Relaxed structures from a DFT study of Ru substituting for Al at the Σ3 (112)[1-10] symmetric tilt grain boundary in CsCl-type IrAl

They can include metastable forms and reference structures, such as a clean host or a free molecule. Learned potentials proposed many of the starting structures, and made any amorphous part.

A periodic cell (Al79Ir80Ru), relaxed in r2SCAN with the first 24 atoms held:
160
Lattice="8.4672 5.1851 0 -8.4672 5.1851 0 0 0 24.7844" pbc="T T T"
Ir -2.117 1.778 0
Ir 2.117 1.778 0
Al -6.35 4.373 0
Al -2.117 4.373 0
Al 2.117 4.373 0
Al 6.35 4.373 0
Ir -2.117 6.963 0
Ir 2.117 6.963 0
Al 0 0.901 1.334
Al -4.234 6.087 1.334
Al 0 6.087 1.334
Al 4.234 6.087 1.334
Ir -4.233 3.48 1.367
Ir 0 3.48 1.367
Ir 4.233 3.48 1.367
Ir 0 8.665 1.367
Al 0 0.901 23.45
Ir -4.233 3.48 23.418
Ir 0 3.48 23.418
Ir 4.233 3.48 23.418
Al -4.234 6.087 23.45
Al 0 6.087 23.45
Al 4.234 6.087 23.45
Ir 0 8.665 23.418
Al -2.117 2.593 2.491
Al 2.117 2.594 2.492
Ir -6.351 5.194 2.521
Ir -2.118 5.194 2.52
Ir 2.116 5.194 2.521
Ir 6.349 5.193 2.52
Al -2.117 7.779 2.491
Al 2.116 7.779 2.492
Al -4.235 4.319 3.742
Al 0 4.319 3.742
Al 4.231 4.319 3.743
Al 0 9.504 3.743
Ir 0 1.722 3.773
Ir -4.235 6.908 3.772
Ir 0 6.908 3.772
Ir 4.232 6.907 3.773
Ir -2.118 3.441 4.968
Ir 2.115 3.443 4.973
Al -6.351 6.033 4.965
Al -2.117 6.032 4.958
Al 2.116 6.033 4.964
Al 6.35 6.028 4.955
Ir -2.118 8.629 4.969
Ir 2.116 8.628 4.973
Al 0.002 2.567 6.192
Ir -4.235 5.161 6.184
Ir 0 5.161 6.184
Ir 4.231 5.159 6.189
Al -4.236 7.754 6.19
Al 0.001 7.754 6.19
Al 4.231 7.752 6.191
Ir 0.001 10.344 6.189
Ir -2.118 1.685 7.391
Ir 2.119 1.696 7.409
Al -6.347 4.293 7.425
Al -2.117 4.284 7.406
Al 2.112 4.292 7.426
Al 6.35 4.284 7.419
Ir -2.117 6.886 7.389
Ir 2.114 6.881 7.409
Al 0.011 0.812 8.641
Ir -4.24 3.407 8.602
Ir 0.005 3.407 8.602
Ir 4.224 3.413 8.607
Al -4.239 6.006 8.635
Al 0.005 6.006 8.634
Al 4.222 5.996 8.641
Ir 0.009 8.599 8.607
Al -2.118 2.515 9.818
Ir -2.117 5.147 9.789
Ir 6.351 5.11 9.845
Al 2.132 2.539 9.929
Ir -6.328 5.132 9.861
Ir 2.094 5.132 9.861
Al -2.118 7.734 9.879
Al 2.102 7.724 9.928
Ir 0.01 1.632 11.008
Ir -4.175 6.848 11.034
Ir 4.22 6.815 11.008
Ir -0.061 6.85 11.029
Al -4.192 4.25 11.059
Al -0.048 4.249 11.061
Al 4.203 4.235 11.055
Al 0.03 9.421 11.055
Ir -2.13 3.137 12.208
Ir 2.012 3.432 12.393
Al 6.352 5.86 12.393
Al -6.341 6.014 12.391
Al 2.107 6.014 12.39
Ir -2.119 8.508 12.385
Ir 2.214 8.619 12.394
Ru -2.102 5.717 12.476
Al -4.132 4.316 13.703
Al -0.101 4.319 13.702
Al 4.206 4.295 13.731
Al 0.03 9.483 13.734
Ir 0 1.721 13.763
Ir -4.162 6.906 13.791
Ir -0.065 6.915 13.795
Ir 4.235 6.904 13.762
Al -2.115 2.65 14.853
Al 2.124 2.599 14.858
Ir -6.322 5.189 14.912
Ir 2.092 5.189 14.911
Ir 6.352 5.198 14.932
Al -2.116 7.841 14.93
Al 2.115 7.785 14.861
Ir -2.115 5.294 15.074
Al 0.011 0.883 16.131
Al 4.226 6.067 16.131
Ir -4.227 3.475 16.169
Ir -0.003 3.476 16.169
Ir 4.22 3.484 16.184
Al -4.247 6.074 16.179
Al 0.017 6.075 16.178
Ir 0.017 8.671 16.186
Ir -2.116 1.749 17.373
Ir 2.114 1.751 17.374
Al -6.341 4.346 17.358
Al -2.115 4.34 17.394
Al 2.109 4.345 17.357
Al 6.352 4.347 17.369
Ir 2.122 6.935 17.374
Ir -2.116 6.955 17.441
Ir 0.003 0.025 18.593
Al -4.229 2.614 18.586
Al -0.003 2.614 18.586
Al 4.231 2.62 18.601
Ir -4.239 5.205 18.608
Ir 0.007 5.205 18.608
Ir 4.231 5.209 18.592
Al 0.004 7.806 18.601
Ir -2.116 3.48 19.819
Ir 2.116 3.478 19.812
Al -6.353 6.069 19.821
Al -2.116 6.072 19.837
Al 2.12 6.069 19.821
Al 6.351 6.071 19.817
Ir -2.117 8.678 19.829
Ir 2.118 8.663 19.812
Ir 0 1.749 21.01
Al -4.235 4.343 21.046
Al 0.001 4.343 21.046
Al 4.233 4.346 21.042
Ir -4.236 6.934 21.015
Ir 0.003 6.933 21.015
Ir 4.234 6.934 21.01
Al 0.001 9.531 21.042
Al -2.116 2.607 22.294
Al 2.116 2.608 22.292
Ir -6.351 5.208 22.264
Ir -2.117 5.209 22.268
Ir 2.118 5.208 22.264
Ir 6.351 5.211 22.268
Al -2.116 7.796 22.294
Al 2.118 7.793 22.292

A periodic cell (Al79Ir80Ru), relaxed in r2SCAN with the first 24 atoms held:
160
Lattice="8.4672 5.1851 0 -8.4672 5.1851 0 0 0 24.7844" pbc="T T T"
Ir -2.117 1.778 0
Ir 2.117 1.778 0
Al -6.35 4.373 0
Al -2.117 4.373 0
Al 2.117 4.373 0
Al 6.35 4.373 0
Ir -2.117 6.963 0
Ir 2.117 6.963 0
Al 0 0.901 1.334
Al -4.234 6.087 1.334
Al 0 6.087 1.334
Al 4.234 6.087 1.334
Ir -4.233 3.48 1.367
Ir 0 3.48 1.367
Ir 4.233 3.48 1.367
Ir 0 8.665 1.367
Al 0 0.901 23.45
Ir -4.233 3.48 23.418
Ir 0 3.48 23.418
Ir 4.233 3.48 23.418
Al -4.234 6.087 23.45
Al 0 6.087 23.45
Al 4.234 6.087 23.45
Ir 0 8.665 23.418
Al -2.117 2.6 2.493
Al 2.117 2.598 2.494
Ir -6.351 5.199 2.521
Ir -2.117 5.2 2.525
Ir 2.116 5.199 2.521
Ir 6.349 5.2 2.519
Al -2.117 7.784 2.497
Al 2.116 7.784 2.494
Al -4.236 4.328 3.745
Al 0 4.328 3.746
Al 4.233 4.327 3.746
Al -0.002 9.512 3.746
Ir -0.002 1.731 3.772
Ir -4.235 6.916 3.775
Ir -0.001 6.916 3.776
Ir 4.234 6.916 3.772
Ir -2.118 3.456 4.969
Ir 2.117 3.452 4.973
Al -6.354 6.042 4.964
Al -2.118 6.048 4.977
Al 2.119 6.041 4.965
Al 6.35 6.044 4.967
Ir -2.118 8.646 4.973
Ir 2.114 8.637 4.973
Al -0.001 2.584 6.192
Ir -4.243 5.171 6.19
Ir 0.007 5.172 6.191
Ir 4.237 5.178 6.188
Al -4.231 7.767 6.196
Al -0.005 7.766 6.198
Al 4.233 7.768 6.192
Ir -0.005 10.363 6.188
Ir -2.117 1.727 7.399
Ir 2.107 1.708 7.405
Al -6.352 4.31 7.427
Al -2.117 4.311 7.421
Al 2.117 4.311 7.427
Ir -2.119 6.891 7.419
Ir 2.125 6.893 7.407
Al 6.35 4.288 7.457
Al 0 0.842 8.641
Ir -4.238 3.434 8.609
Ir 0.004 3.436 8.61
Ir 4.208 3.428 8.598
Al -4.231 6.026 8.641
Al -0.005 6.029 8.645
Al 4.235 6.025 8.642
Ir 0.024 8.616 8.599
Ir 6.355 5.222 9.844
Al -2.117 2.589 9.901
Al 2.101 2.563 9.891
Ir -6.389 5.136 9.876
Ir -2.121 5.129 9.867
Ir 2.156 5.138 9.877
Al 2.134 7.748 9.892
Ru -2.119 7.776 10.03
Ir -0.006 1.703 11.034
Al 4.303 4.211 11.048
Ir -4.313 6.816 11.008
Ir 0.079 6.827 11.013
Ir 4.242 6.883 11.033
Al -0.063 9.405 11.049
Al -4.252 4.258 11.058
Al 0.017 4.265 11.057
Al -2.117 6.075 12.339
Ir -2.117 3.42 12.405
Ir 2.116 3.397 12.401
Al -6.368 5.977 12.396
Al 2.138 5.976 12.396
Al 6.352 6.029 12.408
Ir 2.115 8.581 12.403
Ir -2.11 8.695 12.541
Al -4.234 4.302 13.722
Al 0.005 4.301 13.722
Al 4.236 4.305 13.732
Al 0.004 9.491 13.733
Ir 0.007 1.72 13.768
Ir -4.232 6.899 13.763
Ir 0.005 6.898 13.764
Ir 4.232 6.904 13.768
Al -2.114 2.6 14.893
Al 2.124 2.588 14.889
Ir -6.354 5.171 14.92
Ir -2.114 5.184 14.909
Ir 2.126 5.171 14.92
Al -2.114 7.777 14.905
Al 2.115 7.773 14.89
Ir 6.353 5.198 14.956
Al 0.002 0.865 16.145
Al -4.23 6.048 16.134
Al 0.002 6.047 16.135
Al 4.237 6.05 16.146
Ir -4.234 3.461 16.172
Ir 0.004 3.46 16.173
Ir 4.236 3.456 16.181
Ir 0.002 8.641 16.181
Ir -2.115 1.739 17.382
Ir 2.118 1.728 17.372
Al -6.349 4.325 17.361
Al -2.115 4.33 17.354
Al 2.119 4.325 17.361
Al 6.352 4.33 17.368
Ir -2.115 6.914 17.375
Ir 2.12 6.913 17.373
Ir 0.002 0.006 18.595
Al -4.232 2.6 18.59
Al 0.001 2.6 18.59
Al 4.235 2.597 18.591
Ir -4.233 5.191 18.59
Ir 0.002 5.191 18.59
Ir 4.234 5.191 18.596
Al 0.001 7.782 18.591
Ir -2.116 3.468 19.81
Ir 2.117 3.465 19.809
Al -6.349 6.054 19.82
Al -2.116 6.054 19.82
Al 2.117 6.054 19.82
Al 6.351 6.057 19.821
Ir 2.117 8.65 19.809
Ir -2.116 8.651 19.811
Ir 0.001 1.74 21.01
Al -4.233 4.335 21.039
Al 0 4.335 21.039
Al 4.234 4.334 21.041
Ir -4.234 6.923 21.009
Ir 0 6.923 21.009
Ir 4.233 6.925 21.01
Al 0 9.52 21.041
Al -2.116 2.604 22.29
Al 2.117 2.603 22.292
Ir -6.35 5.202 22.262
Ir -2.117 5.204 22.262
Ir 2.117 5.202 22.262
Ir 6.351 5.204 22.263
Al -2.117 7.788 22.292
Al 2.117 7.788 22.292

A periodic cell (Al79Ir80Ru), relaxed in r2SCAN with the first 24 atoms held:
160
Lattice="8.4672 5.1851 0 -8.4672 5.1851 0 0 0 24.7844" pbc="T T T"
Ir -2.117 1.778 0
Ir 2.117 1.778 0
Al -6.35 4.373 0
Al -2.117 4.373 0
Al 2.117 4.373 0
Al 6.35 4.373 0
Ir -2.117 6.963 0
Ir 2.117 6.963 0
Al 0 0.901 1.334
Al -4.234 6.087 1.334
Al 0 6.087 1.334
Al 4.234 6.087 1.334
Ir -4.233 3.48 1.367
Ir 0 3.48 1.367
Ir 4.233 3.48 1.367
Ir 0 8.665 1.367
Al 0 0.901 23.45
Ir -4.233 3.48 23.418
Ir 0 3.48 23.418
Ir 4.233 3.48 23.418
Al -4.234 6.087 23.45
Al 0 6.087 23.45
Al 4.234 6.087 23.45
Ir 0 8.665 23.418
Al -2.117 2.616 2.494
Al 2.118 2.614 2.496
Ir -6.351 5.215 2.521
Ir -2.118 5.216 2.519
Ir 2.115 5.214 2.519
Ir 6.35 5.214 2.519
Al -2.119 7.799 2.496
Al 2.116 7.8 2.493
Al -4.235 4.36 3.745
Al 0 4.354 3.744
Al 4.232 4.353 3.744
Al -0.002 9.539 3.745
Ir 0.001 1.758 3.773
Ir -4.235 6.95 3.78
Ir -0.003 6.944 3.773
Ir 4.232 6.944 3.77
Ir -2.118 3.5 4.962
Ir 2.117 3.493 4.976
Al -6.349 6.086 4.973
Al -2.12 6.087 4.973
Al 2.115 6.084 4.959
Al 6.351 6.084 4.96
Ir -2.12 8.679 4.976
Ir 2.115 8.685 4.963
Ir -0.002 0.037 6.189
Al -4.234 2.643 6.189
Al 0.004 2.634 6.193
Al 4.233 2.641 6.234
Ir -4.234 5.238 6.189
Ir -0.001 5.223 6.188
Ir 4.233 5.228 6.181
Al -0.005 7.819 6.194
Ir -2.11 1.786 7.376
Ir 2.109 1.77 7.424
Al -6.355 4.37 7.421
Al -2.114 4.371 7.421
Al 2.125 4.364 7.425
Al 6.34 4.364 7.425
Ir -2.11 6.955 7.424
Ir 2.109 6.97 7.376
Al -0.007 0.904 8.648
Ir -4.234 3.539 8.583
Ir 0.007 3.496 8.61
Ir 4.233 3.522 8.644
Al 0.007 6.089 8.647
Al 4.233 6.093 8.613
Ir -0.008 8.68 8.611
Al -4.234 6.114 8.664
Ir 2.134 5.26 9.808
Ir 6.333 5.261 9.806
Al -2.105 2.652 9.871
Al 2.15 2.683 9.949
Ir -6.362 5.222 9.863
Ir -2.105 5.226 9.863
Al 2.104 7.836 9.872
Al -2.155 7.871 9.956
Ir 4.234 7.027 10.903
Ir -0.013 1.74 11.023
Ir -4.239 6.94 11.045
Ir 0.011 6.924 11.022
Al 0.022 4.327 11.06
Al -4.234 4.353 11.052
Al -0.024 9.512 11.06
Ru 4.236 4.493 11.467
Ir -2.098 3.384 12.394
Al -6.353 5.948 12.394
Al 2.153 5.914 12.351
Al 6.315 5.915 12.351
Al -2.117 5.951 12.394
Ir 2.089 8.566 12.395
Ir 1.977 3.288 12.474
Ir -1.977 8.474 12.48
Al -4.233 4.174 13.712
Al -0.014 4.22 13.733
Ir 4.235 6.755 13.706
Al 0.014 9.405 13.733
Ir -0.032 1.625 13.755
Al 4.235 4.14 13.778
Ir -4.233 6.785 13.775
Ir 0.035 6.809 13.755
Al -2.128 2.5 14.868
Al 2.106 2.497 14.894
Ir -6.354 5.087 14.928
Ir -2.111 5.088 14.927
Ir 2.118 5.088 14.936
Ir 6.351 5.09 14.937
Al -2.103 7.682 14.895
Al 2.13 7.684 14.868
Al -0.005 0.783 16.136
Ir -4.233 3.364 16.148
Al -4.232 5.961 16.139
Al 0.007 5.968 16.136
Al 4.234 5.96 16.127
Ir -0.003 3.374 16.178
Ir 4.234 3.37 16.188
Ir 0.004 8.56 16.178
Ir -2.121 1.667 17.374
Ir 2.116 1.661 17.375
Al -6.351 4.258 17.355
Al -2.115 4.257 17.355
Al 2.116 4.26 17.359
Al 6.352 4.261 17.359
Ir -2.115 6.846 17.376
Ir 2.122 6.852 17.374
Al -0.002 2.542 18.589
Ir -4.234 5.127 18.583
Ir 0.002 5.136 18.591
Ir 4.234 5.135 18.593
Al -4.234 7.725 18.595
Al 0.002 7.727 18.589
Al 4.234 7.725 18.585
Ir -0.001 10.321 18.591
Ir -2.118 3.424 19.809
Ir 2.116 3.421 19.809
Al -6.351 6.01 19.818
Al -2.116 6.01 19.818
Al 2.118 6.012 19.817
Al 6.35 6.013 19.817
Ir -2.117 8.607 19.809
Ir 2.118 8.609 19.808
Ir -0.001 1.708 21.009
Al -4.234 4.304 21.037
Al 0 4.305 21.038
Al 4.233 4.305 21.037
Ir -4.234 6.89 21.007
Ir 0.001 6.894 21.009
Ir 4.234 6.894 21.009
Al 0 9.491 21.038
Al -2.116 2.586 22.29
Al 2.116 2.586 22.29
Ir -6.35 5.186 22.261
Ir -2.117 5.187 22.262
Ir 2.117 5.186 22.26
Ir 6.35 5.186 22.261
Al -2.117 7.771 22.291
Al 2.117 7.771 22.29

A periodic cell (Al79Ir80Ru, net moment 2.8 μB), relaxed in r2SCAN with the first 24 atoms held:
160
Lattice="8.4672 5.1851 0 -8.4672 5.1851 0 0 0 24.7844" pbc="T T T"
Ir -2.117 1.778 0
Ir 2.117 1.778 0
Al -6.35 4.373 0
Al -2.117 4.373 0
Al 2.117 4.373 0
Al 6.35 4.373 0
Ir -2.117 6.963 0
Ir 2.117 6.963 0
Al 0 0.901 1.334
Al -4.234 6.087 1.334
Al 0 6.087 1.334
Al 4.234 6.087 1.334
Ir -4.233 3.48 1.367
Ir 0 3.48 1.367
Ir 4.233 3.48 1.367
Ir 0 8.665 1.367
Al 0 0.901 23.45
Ir -4.233 3.48 23.418
Ir 0 3.48 23.418
Ir 4.233 3.48 23.418
Al -4.234 6.087 23.45
Al 0 6.087 23.45
Al 4.234 6.087 23.45
Ir 0 8.665 23.418
Al -2.117 2.595 2.49
Al 2.117 2.596 2.492
Ir -6.351 5.196 2.521
Ir -2.118 5.196 2.52
Ir 2.116 5.196 2.521
Ir 6.35 5.196 2.519
Al -2.117 7.781 2.49
Al 2.117 7.781 2.491
Al -4.235 4.323 3.741
Al 0 4.323 3.741
Al 4.232 4.323 3.742
Al 0 9.508 3.742
Ir 0 1.726 3.773
Ir -4.235 6.911 3.771
Ir 0 6.911 3.771
Ir 4.233 6.911 3.772
Ir -2.117 3.446 4.967
Ir 2.116 3.447 4.972
Al -6.351 6.037 4.963
Al -2.117 6.038 4.957
Al 2.117 6.037 4.963
Al 6.35 6.034 4.957
Ir -2.118 8.636 4.966
Ir 2.116 8.633 4.971
Al 0.002 2.573 6.191
Ir -4.236 5.166 6.183
Ir 0.002 5.166 6.184
Ir 4.232 5.166 6.188
Al -4.235 7.761 6.189
Al 0.001 7.761 6.188
Al 4.232 7.758 6.19
Ir 0.001 10.351 6.188
Ir -2.117 1.695 7.395
Ir 2.12 1.703 7.407
Al -6.348 4.299 7.423
Al -2.116 4.291 7.401
Al 2.115 4.299 7.424
Al 6.351 4.293 7.418
Ir -2.116 6.896 7.384
Ir 2.115 6.888 7.407
Al 0.009 0.822 8.641
Ir -4.239 3.416 8.602
Ir 0.007 3.416 8.603
Ir 4.228 3.423 8.605
Al -4.238 6.015 8.631
Al 0.007 6.015 8.631
Al 4.226 6.006 8.641
Ir 0.007 8.608 8.605
Al -2.117 2.534 9.84
Ir 6.351 5.123 9.847
Ir -2.116 5.157 9.771
Al 2.127 2.55 9.919
Ir -6.334 5.141 9.86
Ir 2.102 5.14 9.86
Al -2.116 7.74 9.886
Al 2.108 7.736 9.918
Ir 0.009 1.647 11.013
Ir 4.223 6.83 11.013
Ir -4.193 6.858 11.024
Ir -0.037 6.861 11.022
Al 4.209 4.243 11.055
Al -4.198 4.257 11.057
Al -0.04 4.257 11.057
Al 0.024 9.43 11.053
Ir -2.127 3.168 12.264
Ir 2.029 3.423 12.393
Ru -2.108 5.734 12.448
Al 6.351 5.872 12.389
Al -6.338 6.006 12.39
Al 2.107 6.005 12.391
Ir -2.119 8.523 12.396
Ir 2.196 8.61 12.393
Al -4.157 4.304 13.716
Al -0.075 4.307 13.717
Al 4.212 4.286 13.731
Al 0.025 9.474 13.733
Ir -0.002 1.708 13.758
Ir -4.193 6.901 13.788
Ir -0.034 6.906 13.789
Ir 4.237 6.891 13.758
Al -2.115 2.633 14.864
Al 2.119 2.595 14.868
Ir -6.333 5.183 14.916
Ir 2.103 5.183 14.916
Ir 6.352 5.184 14.93
Al -2.115 7.812 14.92
Al 2.119 7.78 14.87
Ir -2.116 5.264 15.069
Al 0.007 0.873 16.134
Al 4.23 6.057 16.134
Ir -4.232 3.464 16.172
Ir 0.001 3.465 16.172
Ir 4.224 3.473 16.184
Al -4.246 6.065 16.174
Al 0.015 6.066 16.173
Ir 0.012 8.659 16.185
Ir -2.116 1.741 17.373
Ir 2.115 1.742 17.377
Al -6.344 4.338 17.36
Al -2.116 4.333 17.395
Al 2.113 4.337 17.359
Al 6.351 4.338 17.369
Ir -2.116 6.948 17.434
Ir 2.121 6.927 17.377
Ir 0.002 0.018 18.595
Al -4.23 2.607 18.589
Al -0.002 2.607 18.589
Al 4.232 2.613 18.601
Ir -4.239 5.198 18.607
Ir 0.006 5.198 18.606
Ir 4.232 5.202 18.594
Al 0.003 7.798 18.601
Ir -2.117 3.474 19.819
Ir 2.117 3.473 19.813
Al -6.353 6.063 19.823
Al -2.117 6.067 19.835
Al 2.12 6.063 19.823
Al 6.351 6.065 19.82
Ir -2.117 8.672 19.829
Ir 2.117 8.658 19.813
Ir 0 1.745 21.011
Al -4.235 4.34 21.046
Al 0.001 4.34 21.046
Al 4.233 4.342 21.043
Ir -4.236 6.93 21.015
Ir 0.002 6.929 21.015
Ir 4.234 6.93 21.011
Al 0 9.527 21.043
Al -2.116 2.605 22.295
Al 2.116 2.606 22.293
Ir -6.351 5.206 22.265
Ir -2.117 5.207 22.267
Ir 2.118 5.206 22.265
Ir 6.351 5.209 22.268
Al -2.117 7.793 22.294
Al 2.117 7.791 22.293

A slab (Al79Ir80Ru), relaxed in r2SCAN with the first 24 atoms held:
160
Lattice="8.4672 5.1851 0 -8.4672 5.1851 0 0 0 36.31" pbc="T T F"
Al -0.002 0.932 17.431
Ir -4.236 3.514 17.407
Ir -0.002 3.514 17.407
Ir 4.231 3.514 17.407
Al -4.236 6.117 17.431
Al -0.002 6.117 17.431
Al 4.231 6.117 17.431
Ir -0.002 8.699 17.407
Ir -2.119 1.817 18.763
Ir 2.114 1.817 18.763
Al -6.353 4.407 18.77
Al -2.119 4.407 18.77
Al 2.114 4.407 18.77
Al 6.348 4.407 18.77
Ir -2.119 7.002 18.763
Ir 2.114 7.002 18.763
Al -0.002 0.924 20.101
Ir -4.236 3.503 20.126
Ir -0.002 3.503 20.126
Ir 4.231 3.503 20.126
Al -4.236 6.109 20.101
Al -0.002 6.109 20.101
Al 4.231 6.109 20.101
Ir -0.002 8.688 20.126
Al -6.338 5.947 6.516
Al -2.134 5.946 6.518
Al 2.101 5.942 6.484
Al 6.364 5.943 6.483
Ir -2.101 3.329 6.65
Ir 2.094 3.353 6.659
Ir -2.101 8.538 6.659
Ir 2.099 8.514 6.654
Ru -4.235 4.34 7.374
Al 0.001 4.304 7.523
Al 4.23 4.293 7.468
Al -0.007 9.489 7.518
Ir 4.233 6.797 7.631
Ir -0.022 1.664 7.691
Ir 0.018 6.849 7.689
Ir -4.236 6.855 7.724
Al -2.142 2.572 8.928
Al 2.103 2.574 8.936
Al -2.109 7.76 8.936
Al 2.138 7.757 8.93
Ir -6.383 5.181 8.985
Ir -2.092 5.181 8.987
Ir 2.116 5.168 8.963
Ir 6.345 5.167 8.963
Al -0.015 0.879 10.082
Ir -4.237 3.514 10.122
Ir 4.23 3.484 10.141
Al -4.237 6.069 10.091
Al 0.008 6.065 10.081
Al 4.231 6.081 10.054
Ir 0 3.475 10.162
Ir -0.006 8.659 10.162
Al 2.117 4.334 11.35
Ir -2.12 1.74 11.369
Ir 2.108 1.745 11.384
Al -6.351 4.335 11.355
Al -2.122 4.334 11.357
Al 6.344 4.334 11.35
Ir -2.114 6.93 11.385
Ir 2.114 6.926 11.37
Al -4.236 2.629 12.534
Al 4.231 2.627 12.549
Ir -0.005 0.032 12.59
Al -0.005 2.623 12.559
Ir -4.237 5.22 12.591
Ir -0.001 5.217 12.59
Ir 4.23 5.218 12.577
Al -0.002 7.808 12.559
Ir -2.121 3.489 13.798
Ir 2.114 3.491 13.801
Al -6.354 6.08 13.807
Al -2.119 6.08 13.807
Al 2.116 6.079 13.803
Al 6.345 6.078 13.803
Ir -2.121 8.677 13.802
Ir 2.115 8.674 13.798
Ir -0.004 1.771 15
Al -4.237 4.364 15.02
Al -0.003 4.364 15.02
Al 4.231 4.366 15.016
Ir -4.236 6.958 14.998
Ir -0.002 6.956 15
Ir 4.23 6.958 14.993
Al -0.003 9.549 15.02
Ir -6.353 5.232 16.249
Ir -2.119 5.231 16.249
Ir 2.115 5.232 16.248
Ir 6.347 5.233 16.249
Al -2.12 2.633 16.273
Al 2.115 2.634 16.273
Al -2.12 7.819 16.273
Al 2.115 7.818 16.273
Al -2.119 2.627 21.269
Al 2.114 2.627 21.269
Ir -6.353 5.228 21.278
Ir -2.119 5.228 21.278
Ir 2.114 5.228 21.278
Ir 6.348 5.228 21.278
Al -2.119 7.812 21.269
Al 2.114 7.812 21.269
Ir -0.003 1.754 22.534
Al -4.237 4.351 22.512
Al -0.003 4.351 22.512
Al 4.23 4.351 22.512
Ir -4.237 6.94 22.534
Ir -0.003 6.94 22.534
Ir 4.23 6.939 22.534
Al -0.003 9.536 22.512
Ir -2.121 3.488 23.723
Ir 2.112 3.488 23.723
Al -6.354 6.07 23.748
Al -2.12 6.07 23.748
Al 2.114 6.07 23.748
Al 6.347 6.07 23.748
Ir -2.121 8.673 23.723
Ir 2.112 8.673 23.723
Ir -0.004 0.002 24.944
Ir -4.238 5.187 24.944
Ir -0.004 5.187 24.944
Ir 4.229 5.187 24.944
Al -4.237 2.6 24.966
Al -0.003 2.6 24.966
Al 4.23 2.6 24.966
Al -0.003 7.785 24.966
Ir -2.121 1.742 26.157
Ir 2.113 1.742 26.157
Al -6.354 4.329 26.24
Al -2.12 4.329 26.24
Al 2.113 4.329 26.24
Al 6.347 4.329 26.24
Ir -2.121 6.927 26.157
Ir 2.113 6.927 26.157
Al -0.003 0.84 27.388
Ir -4.237 3.436 27.351
Ir -0.004 3.436 27.351
Ir 4.23 3.436 27.351
Al -4.236 6.024 27.388
Al -0.003 6.024 27.388
Al 4.231 6.024 27.388
Ir -0.004 8.621 27.351
Ir -6.35 5.108 28.639
Ir -2.116 5.108 28.639
Ir 2.117 5.108 28.639
Ir 6.351 5.108 28.639
Al -2.119 2.564 28.804
Al 2.115 2.564 28.804
Al -2.119 7.749 28.804
Al 2.115 7.749 28.804
Ir 0 1.634 29.66
Ir -4.234 6.819 29.66
Ir 0 6.819 29.66
Ir 4.233 6.819 29.66
Al -4.233 4.23 29.813
Al 0.001 4.23 29.813
Al 4.234 4.23 29.813
Al 0.001 9.415 29.813
